Relaxed crystal structures

K2ZnCoF6 (P4/mmm), relaxed in r2SCAN+U:
{"group": "P4/mmm", "cell": {"a": 4.056, "c": 8.11}, "sites": [["K", "2g", 0, 0, 0.2494], ["Zn", "1c", 0.5, 0.5, 0], ["Co", "1d", 0.5, 0.5, 0.5], ["F", "2e", 0, 0.5, 0.5], ["F", "2f", 0, 0.5, 0], ["F", "2h", 0.5, 0.5, 0.2487]]}

K3CoF6 (I4/m), no spin, relaxed in r2SCAN+U:
{"group": "I4/m", "cell": {"a": 5.972, "c": 8.696}, "sites": [["K", "2a", 0, 0, 0], ["K", "4d", 0, 0.5, 0.25], ["Co", "2b", 0, 0, 0.5], ["F", "4e", 0, 0, 0.2873], ["F", "8h", 0.2285, 0.3528, 0]]}

K4Co3F12 (C2/m), relaxed in r2SCAN+U:
{"group": "C2/m", "cell": {"a": 9.884, "b": 5.689, "c": 9.768, "beta": 109.32}, "sites": [["K", "4i", 0.1391, 0, 0.4122], ["K", "4i", 0.29, 0, 0.8662], ["Co", "2a", 0, 0, 0], ["Co", "4i", 0.4182, 0, 0.2551], ["F", "4i", 0.2086, 0, 0.1278], ["F", "4i", 0.3833, 0, 0.6409], ["F", "8j", 0.0489, 0.2612, 0.8807], ["F", "8j", 0.1224, 0.2516, 0.6447]]}

K5Co2F12 (P1), relaxed in r2SCAN+U:
{"group": "P1", "cell": {"a": 5.744, "b": 5.794, "c": 10.875, "alpha": 74.7, "beta": 74.73, "gamma": 60.46}, "sites": [["K", "1a", 0, 0, 0], ["K", "1a", 0.1263, 0.1239, 0.6252], ["K", "1a", 0.2713, 0.2685, 0.1898], ["K", "1a", 0.3972, 0.3951, 0.8124], ["K", "1a", 0.8516, 0.8509, 0.4492], ["Co", "1a", 0.5507, 0.5491, 0.353], ["Co", "1a", 0.7004, 0.6997, 0.8992], ["F", "1a", 0.2834, 0.7216, 0.2597], ["F", "1a", 0.3665, 0.8091, 0.4532], ["F", "1a", 0.3737, 0.3649, 0.4547], ["F", "1a", 0.426, 0.8666, 0.7898], ["F", "1a", 0.4876, 0.9882, 0.9996], ["F", "1a", 0.5347, 0.4861, 0.0024], ["F", "1a", 0.7273, 0.733, 0.2589], ["F", "1a", 0.7344, 0.2828, 0.2603], ["F", "1a", 0.8116, 0.3758, 0.4536], ["F", "1a", 0.8625, 0.9141, 0.7852], ["F", "1a", 0.914, 0.4253, 0.7876], ["F", "1a", 0.9834, 0.5302, 0.0002]]}
